Relaxed structures: R-3m Al4C3(0001) on P63/mmc InGaO3(0001)

2 cells of Al4C3(0001) on 2 of InGaO3(0001), with [1-210] along [2-1-10]; the film is strained by −0.3% and −0.3% in the plane and +0.2% along its normal. The learned potential PET-MAD placed the film on the substrate, for up to three pairs of terminations. DFT then relaxed up to 6 Å on each side of the interface, with the rest of the substrate held and the rest of the film rigid, and the same atoms of each slab alone.

The interface (24 Al, 18 C, 6 Ga, 6 In and 18 O atoms), relaxed in r2SCAN+rVV10:
72
Lattice="-1.6608 2.8765 0 -4.9823 -2.8765 0 0 0 57.6" pbc="T T F"
O -3.718 -0.233 6.76
Ga -4.609 1.171 7.461
O -3.278 -1.892 9.242
O -1.703 0.935 9.325
In -0.042 -0.024 10.28
In -3.291 0.019 10.437
O -4.972 -0.952 11.367
O -1.672 -0.963 11.444
Ga -4.982 -0.959 13.361
Ga -1.661 -0.959 13.361
O -3.322 0 13.361
O 0 0 13.361
O -4.982 -0.959 15.316
O -1.661 -0.959 15.316
In -3.322 0 16.368
In 0 0 16.368
O -3.321 -1.918 17.419
O -1.661 0.959 17.419
Ga -3.321 -1.918 19.375
O -3.322 0 19.375
O 0 0 19.375
Ga -1.661 0.959 19.375
O -1.723 0.936 21.311
O -4.919 0.989 21.41
In -1.649 2.847 22.183
In -3.366 0.028 22.552
O -5.035 -1.155 23.49
O -1.648 -0.6 23.608
Ga -0.869 0.672 24.895
O -1.657 2.126 25.747
Al -1.72 2.083 27.631
Al -3.402 -0.807 27.902
C -5.069 -1.769 28.125
C -3.387 1.119 28.119
Al -5.088 -1.779 30.046
Al -3.381 1.124 30.057
C -3.401 -0.805 31.057
C -1.746 2.069 31.071
Al -5.062 0.155 32.041
Al -1.746 0.151 32.052
C -5.067 0.155 33.963
C -1.746 0.155 33.963
Al -3.406 -0.804 34.303
Al -1.745 2.072 34.303
Al -5.064 0.155 36.125
Al -1.743 0.155 36.125
C -3.404 -0.804 36.463
C -1.743 2.072 36.463
Al -3.407 -0.803 38.377
Al -1.746 2.074 38.377
C -5.067 0.153 39.371
C -1.745 0.153 39.371
Al -5.066 -1.766 40.366
Al -3.405 1.11 40.366
C -5.067 -1.763 42.279
C -3.406 1.114 42.279
Al -5.067 0.155 42.62
Al -1.745 0.155 42.62
Al -5.064 -1.763 44.441
Al -3.404 1.114 44.441
C -5.064 0.154 44.779
C -1.743 0.154 44.779
Al -5.065 0.152 46.689
Al -1.744 0.152 46.689
C -5.065 -1.766 47.671
C -3.404 1.111 47.671
Al -3.405 -0.81 48.68
Al -1.744 2.067 48.68
C -3.405 -0.805 50.621
C -1.744 2.071 50.621
Al -5.065 -1.764 50.864
Al -3.405 1.112 50.864

The strained slab of R-3m Al4C3(0001) alone (24 Al and 18 C atoms), relaxed in r2SCAN+rVV10:
42
Lattice="-1.6608 2.8765 0 -4.9823 -2.8765 0 0 0 36" pbc="T T F"
Al -3.411 -0.8 6.521
Al -1.75 2.077 6.521
C -5.071 -1.758 6.749
C -3.411 1.118 6.749
Al -5.072 -1.759 8.686
Al -3.411 1.118 8.686
C -3.411 -0.8 9.687
C -1.75 2.077 9.687
Al -5.072 0.159 10.679
Al -1.75 0.159 10.679
C -5.073 0.16 12.592
C -1.752 0.16 12.592
Al -3.412 -0.8 12.932
Al -1.752 2.077 12.932
Al -5.071 0.159 14.754
Al -1.749 0.159 14.754
C -3.41 -0.8 15.092
C -1.749 2.077 15.092
Al -3.413 -0.798 17.006
Al -1.752 2.078 17.006
C -5.073 0.158 17.999
C -1.751 0.158 17.999
Al -5.072 -1.762 18.994
Al -3.412 1.115 18.994
C -5.073 -1.758 20.908
C -3.412 1.118 20.908
Al -5.073 0.159 21.248
Al -1.752 0.159 21.248
Al -5.071 -1.758 23.07
Al -3.41 1.118 23.07
C -5.071 0.159 23.408
C -1.749 0.159 23.408
Al -5.071 0.157 25.318
Al -1.75 0.157 25.318
C -5.071 -1.761 26.299
C -3.411 1.115 26.299
Al -3.412 -0.805 27.308
Al -1.751 2.071 27.308
C -3.411 -0.801 29.25
C -1.75 2.075 29.25
Al -5.071 -1.76 29.493
Al -3.411 1.117 29.493
